Relaxed surfaces of La6Se2RuBi3 (C2/m)

Miller indices refer to the conventional cell with roughly a = 7.7 Å, b = 13.3 Å, c = 7.7 Å, beta = 109.5°. A slab's termination, or an adsorbate's site, needn't be the most stable one. Unless it was free, the lattice is the bulk crystal's, which may come from another functional.

A (10-1) slab with N added as an adsorbate (9 Bi, 18 La, 1 N, 3 Ru and 6 Se atoms, net moment 1.2 μB), relaxed in RPBE with the first 23 atoms held:
37
Lattice="9.106 0 0 0 13.6751 0 0 0 22.5693" pbc="T T F"
Bi 4.504 2.346 6.594
Bi 4.636 6.838 6.636
Bi 4.504 11.329 6.594
La 6.833 0 6.849
Se 9.06 2.261 6.892
La 6.954 4.55 6.866
La 2.026 4.876 6.946
La 2.026 8.799 6.946
La 6.954 9.125 6.866
Se 9.06 11.414 6.892
Ru 0.357 6.838 6.991
La 2.212 0 7.303
La 0.085 6.838 9.842
Ru 2.289 0 10.035
Bi 6.842 0 10.035
La 4.366 2.178 9.999
Bi 6.842 4.482 10.035
Se 2.289 4.595 10.035
Se 2.289 9.08 10.035
Bi 6.842 9.193 10.035
La 4.366 11.497 9.999
La 0.213 2.178 10.07
La 0.213 11.497 10.07
La 4.513 6.838 10.573
La 2.336 0 12.772
N 5.579 6.838 12.881
La 2.399 4.45 13.111
La 2.399 9.225 13.111
La 6.781 0 13.242
Se 4.626 2.261 13.174
Se 4.626 11.414 13.174
La 6.662 4.854 13.252
Ru 3.529 6.838 13.315
La 6.662 8.821 13.252
Bi 9.081 2.265 13.453
Bi 9.081 11.411 13.453
Bi 0.274 6.838 13.655

A (10-1) slab with N added as an adsorbate (9 Bi, 18 La, 1 N, 3 Ru and 6 Se atoms), relaxed in RPBE with the first 23 atoms held:
37
Lattice="9.106 0 0 0 13.6751 0 0 0 22.5693" pbc="T T F"
Bi 4.504 2.346 6.594
Bi 4.636 6.838 6.636
Bi 4.504 11.329 6.594
La 6.833 0 6.849
Se 9.06 2.261 6.892
La 6.954 4.55 6.866
La 2.026 4.876 6.946
La 2.026 8.799 6.946
La 6.954 9.125 6.866
Se 9.06 11.414 6.892
Ru 0.357 6.838 6.991
La 2.212 0 7.303
La 0.085 6.838 9.842
Ru 2.289 0 10.035
Bi 6.842 0 10.035
La 4.366 2.178 9.999
Bi 6.842 4.482 10.035
Se 2.289 4.595 10.035
Se 2.289 9.08 10.035
Bi 6.842 9.193 10.035
La 4.366 11.497 9.999
La 0.213 2.178 10.07
La 0.213 11.497 10.07
La 4.527 6.867 10.334
N 2.247 1.85 11.374
La 2.325 0.066 12.907
La 2.308 3.83 12.866
Ru 4.541 7.112 13.053
La 2.622 8.803 13.144
Se 4.567 11.332 13.148
La 6.556 8.777 13.206
La 6.807 4.46 13.28
Bi 0.132 6.588 13.284
La 6.822 13.451 13.307
Bi 0.065 11.143 13.416
Se 4.807 2.112 13.456
Bi 8.944 2.095 13.997

A (10-1) slab (9 Bi, 18 La, 3 Ru and 6 Se atoms, net moment 1.3 μB), relaxed in RPBE with the first 23 atoms held:
36
Lattice="9.106 0 0 0 13.6751 0 0 0 22.5693" pbc="T T F"
Bi 4.504 2.346 6.594
Bi 4.636 6.838 6.636
Bi 4.504 11.329 6.594
La 6.833 0 6.849
Se 9.06 2.261 6.892
La 6.954 4.55 6.866
La 2.026 4.876 6.946
La 2.026 8.799 6.946
La 6.954 9.125 6.866
Se 9.06 11.414 6.892
Ru 0.357 6.838 6.991
La 2.212 0 7.303
La 0.085 6.838 9.842
Ru 2.289 0 10.035
Bi 6.842 0 10.035
La 4.366 2.178 9.999
Bi 6.842 4.482 10.035
Se 2.289 4.595 10.035
Se 2.289 9.08 10.035
Bi 6.842 9.193 10.035
La 4.366 11.497 9.999
La 0.213 2.178 10.07
La 0.213 11.497 10.07
La 4.493 6.838 10.229
La 2.372 0 12.766
La 2.554 4.874 13.124
Ru 4.218 6.838 13.082
La 2.554 8.801 13.124
La 6.851 0 13.219
Se 4.628 2.261 13.181
La 6.74 4.542 13.205
La 6.74 9.133 13.205
Se 4.628 11.414 13.181
Bi 9.049 6.838 13.436
Bi 0.078 2.342 13.475
Bi 0.078 11.333 13.475
